Relaxed point defects in Sr2GeO4 (Pna21)

Each is one defect in a periodic cell, named by the atoms that it adds and removes. Nearby atoms may have rearranged, and its site needn't be the most stable one. Unless it was free, the lattice is the bulk crystal's, which may come from another functional.

One interstitial Na atom (Ge16NaO64Sr32, charge +1), loosely relaxed in r2SCAN:
113
Lattice="0 5.8769 -9.9359 0 -5.8769 -9.9359 -14.3062 0 0" pbc="T T T"
O -11.417 0.728 -18.569
O -6.735 0.161 -17.679
O -0.093 -0.341 -17.233
Sr -9.007 1.355 -17.188
O -3.62 0.015 -16.27
Sr -12.459 0.841 -16.323
Sr -5.449 1.756 -16.249
O -10.142 -0.207 -15.631
Ge -3.81 -1.254 -15.05
Ge -10.939 -1.709 -15.028
Sr -7.78 -1.578 -14.933
Sr -0.672 -1.349 -14.91
O -0.62 1.243 -14.941
O -7.802 1.633 -14.884
O -5.407 -1.899 -14.687
O -12.572 -1.12 -14.709
O -12.371 1.999 -13.987
O -5.191 0.944 -13.819
O -2.877 -0.878 -13.559
O -9.983 3.707 -13.585
O -10.01 -2.077 -13.549
Sr -10.08 1.201 -13.489
Ge -14.01 1.61 -13.461
Sr -2.914 1.703 -13.514
Ge -6.854 1.331 -13.397
O -7.59 -0.124 -12.668
O -0.412 3.095 -12.742
O -0.393 -2.767 -12.56
O -14.202 0.286 -12.317
O -7.05 2.702 -12.311
O -7.047 -3.195 -12.24
Sr -12.461 -1.583 -12.18
Sr -5.317 -1.322 -12.185
Sr -12.449 4.3 -12.217
O -3.559 -2.936 -11.28
Sr -8.857 -1.757 -11.267
O -10.7 0.002 -11.301
O -3.536 2.918 -11.344
Sr -8.866 4.119 -11.288
Sr -1.738 -1.131 -11.23
Sr -1.773 4.717 -11.226
O -4.186 0.213 -10.654
O -11.331 2.719 -10.734
O -11.452 -3.182 -10.625
Ge -10.529 -4.629 -10.102
Ge -10.477 1.274 -10.089
Sr -13.641 1.403 -10.059
Ge -3.334 1.686 -10.086
Sr -13.665 -4.596 -9.986
Ge -3.366 -4.193 -10.046
Sr -6.484 1.636 -9.969
Sr -6.515 -4.239 -9.94
O -6.51 -1.673 -9.888
O -6.509 4.203 -9.917
O -13.69 4.568 -9.939
O -8.93 -3.973 -9.753
O -13.669 -1.11 -9.841
O -1.709 1.081 -9.752
O -8.87 1.909 -9.758
O -1.75 -4.83 -9.745
O -9.106 -0.925 -8.854
O -1.964 -1.927 -8.814
O -1.984 3.893 -8.836
O -9.119 4.897 -8.846
Sr -11.385 -1.664 -8.634
O -11.406 0.916 -8.596
O -4.252 2.094 -8.6
Sr -11.362 4.053 -8.588
O -4.252 -3.747 -8.547
Sr -4.255 -1.184 -8.533
Sr -4.258 4.658 -8.5
Ge -0.289 -1.623 -8.408
Ge -7.45 -1.314 -8.412
Ge -0.304 4.222 -8.443
Ge -7.448 4.55 -8.44
O -13.846 -3.187 -7.906
O -13.868 2.73 -7.792
O -6.683 0.15 -7.731
O -7.272 -2.659 -7.286
O -7.201 3.23 -7.302
Sr -1.832 -4.263 -7.222
Sr -8.941 1.362 -7.235
Sr -1.842 1.596 -7.244
O -0.01 -0.518 -7.049
O -10.948 -2.846 -6.409
O -3.589 -0.005 -6.338
Sr -12.582 1.214 -6.301
Sr -5.409 1.782 -6.305
O -10.743 2.939 -6.346
Na -13.262 -2.516 -5.942
O -9.901 -0.23 -5.654
O -2.958 3.166 -5.724
O -2.761 -2.64 -5.566
Ge -10.849 -1.626 -5.109
Ge -3.777 -1.245 -5.09
Sr -7.737 -1.629 -4.939
O -0.636 1.489 -4.932
O -7.784 1.757 -4.929
O -5.359 -1.942 -4.788
Sr -0.79 -1 -4.658
O -12.447 -0.936 -4.724
O -5.202 0.968 -3.887
O -12.317 2.002 -3.836
O -2.964 -0.717 -3.56
Sr -10.025 1.234 -3.577
Ge -6.857 1.365 -3.457
Sr -2.973 1.835 -3.529
Ge -13.992 1.694 -3.424
O -7.605 -0.115 -2.783
O -14.291 0.241 -2.454
Sr -5.31 -1.301 -2.259
O -10.687 0.025 -1.438
O -4.257 0.227 -0.655

One interstitial Na atom (Ge16NaO64Sr32, charge -1), loosely relaxed in r2SCAN:
113
Lattice="0 5.8769 -9.9359 0 -5.8769 -9.9359 -14.3062 0 0" pbc="T T T"
O -6.798 0.308 -17.708
O -0.004 -0.297 -17.272
Sr -9.022 1.459 -17.19
Sr -1.88 1.426 -17.113
O -3.701 -0.152 -16.388
Sr -5.41 1.744 -16.278
Sr -12.605 1.197 -16.216
O -10.197 -0.101 -15.685
Ge -10.978 -1.595 -15.079
Sr -0.658 -1.416 -14.985
Ge -3.811 -1.287 -15.041
Sr -7.82 -1.521 -14.916
O -7.816 1.536 -14.898
O -0.66 1.062 -14.763
O -5.432 -1.878 -14.669
O -12.605 -1.038 -14.703
O -5.205 0.933 -13.822
O -12.39 1.957 -13.801
O -10.045 -1.969 -13.594
O -2.88 -0.806 -13.601
Sr -10.137 1.163 -13.458
O -10.079 3.697 -13.537
Ge -6.863 1.308 -13.396
Sr -2.974 1.71 -13.351
Ge -14.03 1.536 -13.32
O -0.573 -2.845 -12.887
O -0.482 3.072 -12.807
O -7.578 -0.121 -12.623
O -7.141 2.766 -12.433
O -7.045 -3.188 -12.309
Sr -12.484 -1.659 -12.214
Sr -5.294 -1.306 -12.179
O -14.154 0.308 -12.055
Sr -12.495 4.28 -12.145
O -3.531 -2.915 -11.314
Sr -1.701 -1.254 -11.34
O -10.731 0.055 -11.289
Sr -1.711 4.579 -11.319
Sr -8.891 -1.743 -11.217
O -3.853 3.09 -11.214
Sr -8.915 4.14 -11.214
O -11.13 -3.031 -10.778
O -4.097 0.281 -10.769
O -11.194 2.85 -10.662
Ge -3.068 1.745 -10.18
Ge -10.498 -4.55 -10.112
Ge -10.422 1.338 -10.1
Sr -6.258 1.734 -10.056
Sr -6.423 -4.217 -10.002
Ge -3.243 -4.125 -10.009
O -13.668 -1.759 -9.979
O -6.462 -1.675 -9.866
O -6.54 4.318 -9.92
O -13.67 4.548 -9.91
Sr -13.917 -4.495 -9.846
O -8.75 1.84 -9.831
O -8.838 -4.06 -9.73
Sr -13.709 1.043 -9.662
O -1.961 -5.333 -9.627
O -1.831 -2.762 -9.208
O -1.556 -0.258 -8.866
O -9.098 -1.002 -8.792
Sr -4.096 4.719 -8.82
O -9.16 4.897 -8.8
O -11.501 -4.886 -8.657
Sr -3.91 -1.194 -8.731
O -1.908 3.732 -8.702
O -4.281 -3.768 -8.565
O -11.307 0.962 -8.594
O -4.109 2.046 -8.623
Ge -0.421 -1.664 -8.501
Sr -11.485 -1.641 -8.525
Sr -11.426 4.212 -8.54
Ge -7.395 -1.208 -8.425
Ge -0.256 4.205 -8.414
Ge -7.458 4.667 -8.429
O -6.696 0.365 -7.889
O -13.829 2.749 -7.669
O -13.668 -0.469 -7.545
O -14.178 -3.035 -7.393
Sr -8.962 1.418 -7.265
O -7.207 3.367 -7.27
Sr -1.868 1.548 -7.194
O -7.143 -2.344 -7.076
Sr -5.283 2.109 -6.451
O -10.825 -2.847 -6.351
O -3.714 -0.183 -6.382
O -10.75 3.022 -6.36
Sr -12.49 1.177 -6.266
Na -5.972 -0.479 -6.045
O -2.775 -2.822 -5.605
O -10.021 -0.182 -5.599
O -2.973 3.07 -5.604
Sr -0.447 -1.551 -5.211
Ge -10.951 -1.624 -5.077
Ge -3.67 -1.39 -5.068
O -0.589 1.049 -5
O -7.858 1.808 -4.991
O -5.296 -2.031 -4.702
Sr -7.926 -1.851 -4.687
O -12.514 -0.961 -4.632
O -5.292 0.928 -4.135
O -12.39 1.993 -3.829
O -2.863 -0.828 -3.594
Ge -6.899 1.388 -3.555
Sr -10.086 1.31 -3.535
Ge -14.058 1.53 -3.491
Sr -2.997 1.662 -3.482
O -7.647 -0.091 -2.861
Sr -5.345 -1.218 -2.297
O -14.26 0.334 -2.212
O -10.694 0.053 -1.395
O -4.316 0.448 -0.859

One interstitial Na atom (Ge16NaO64Sr32, atomic moments summing to 0.7 μB), relaxed in r2SCAN:
113
Lattice="0 5.8769 -9.9359 0 -5.8769 -9.9359 -14.3062 0 0" pbc="T T T"
O -6.759 0.262 -17.748
O -0.082 -0.322 -17.22
Sr -9.012 1.356 -17.185
Sr -1.82 1.547 -17.14
O -3.639 -0.085 -16.411
Sr -5.393 1.741 -16.292
Sr -12.561 1.135 -16.219
O -10.114 -0.229 -15.65
Ge -3.785 -1.236 -15.078
Ge -10.956 -1.693 -15.041
Sr -7.811 -1.581 -14.916
Sr -0.634 -1.37 -14.911
O -7.81 1.486 -14.907
O -0.623 1.163 -14.84
O -5.407 -1.842 -14.724
O -12.561 -1.065 -14.681
O -5.187 0.93 -13.848
O -12.353 1.955 -13.803
O -10.023 -2.074 -13.552
O -2.859 -0.825 -13.604
Sr -10.118 1.113 -13.467
O -10.1 3.666 -13.509
Ge -6.849 1.265 -13.411
Ge -14.013 1.567 -13.37
Sr -2.965 1.717 -13.351
O -0.436 -2.824 -12.676
O -0.437 3.063 -12.713
O -7.555 -0.162 -12.624
O -7.154 2.71 -12.435
O -7.05 -3.214 -12.331
Sr -12.466 -1.629 -12.174
Sr -5.286 -1.339 -12.216
O -14.182 0.266 -12.193
Sr -12.454 4.236 -12.167
O -3.492 -2.92 -11.313
Sr -1.695 -1.192 -11.272
O -10.696 -0.013 -11.289
Sr -1.724 4.639 -11.289
Sr -8.866 -1.779 -11.243
O -3.82 3.121 -11.205
Sr -8.921 4.076 -11.22
O -4.197 0.292 -10.804
O -11.392 -3.179 -10.643
O -11.344 2.717 -10.607
Ge -3.128 1.674 -10.178
Ge -10.509 -4.634 -10.087
Ge -3.356 -4.172 -10.058
Ge -10.484 1.245 -10.056
Sr -6.334 1.695 -10.063
Sr -6.486 -4.255 -10.005
Sr -13.7 -4.585 -9.914
O -6.487 -1.732 -9.893
O -13.635 -1.303 -9.861
Sr -13.732 1.229 -9.862
O -6.554 4.25 -9.943
O -13.624 4.606 -9.882
O -8.894 -3.992 -9.756
O -8.844 1.847 -9.783
O -1.83 -5.003 -9.714
O -1.815 0.568 -9.383
O -1.888 -2.226 -8.852
O -1.883 3.751 -8.87
O -9.089 -0.995 -8.82
Sr -4.145 4.609 -8.775
O -9.14 4.907 -8.833
Sr -4.043 -1.077 -8.709
O -4.14 2.05 -8.651
O -11.41 -5.06 -8.594
O -4.275 -3.7 -8.594
O -11.387 0.81 -8.564
Sr -11.387 -1.759 -8.534
Sr -11.397 4.128 -8.503
Ge -0.281 -1.677 -8.392
Ge -7.397 -1.257 -8.439
Ge -0.254 4.216 -8.415
Ge -7.451 4.62 -8.446
O -6.662 0.305 -7.921
O -13.806 -3.14 -7.705
O -13.816 2.753 -7.704
Sr -8.958 1.345 -7.252
O -7.214 3.321 -7.286
O -0.063 -0.366 -7.231
Sr -1.832 1.542 -7.177
O -7.157 -2.394 -7.094
O -3.753 -0.131 -6.371
Sr -5.264 2.098 -6.436
O -10.756 -2.933 -6.333
Sr -12.56 1.144 -6.284
O -10.75 2.92 -6.326
Na -6.053 -0.432 -5.987
O -2.961 3.126 -5.668
O -2.761 -2.772 -5.579
O -9.972 -0.275 -5.602
Ge -10.943 -1.693 -5.084
Ge -3.695 -1.355 -5.073
O -7.773 1.714 -5.034
Sr -0.583 -1.356 -4.929
O -0.631 1.247 -4.914
O -5.312 -2.012 -4.709
Sr -7.943 -1.916 -4.7
O -12.521 -1.01 -4.735
O -5.232 0.937 -4.067
O -12.335 1.971 -3.859
O -2.839 -0.781 -3.618
Sr -10.051 1.22 -3.571
Ge -6.869 1.344 -3.548
Sr -2.932 1.725 -3.539
Ge -13.997 1.582 -3.433
O -7.636 -0.126 -2.856
Sr -5.361 -1.266 -2.295
O -14.206 0.24 -2.312
O -10.671 0.006 -1.408
O -4.337 0.35 -0.787
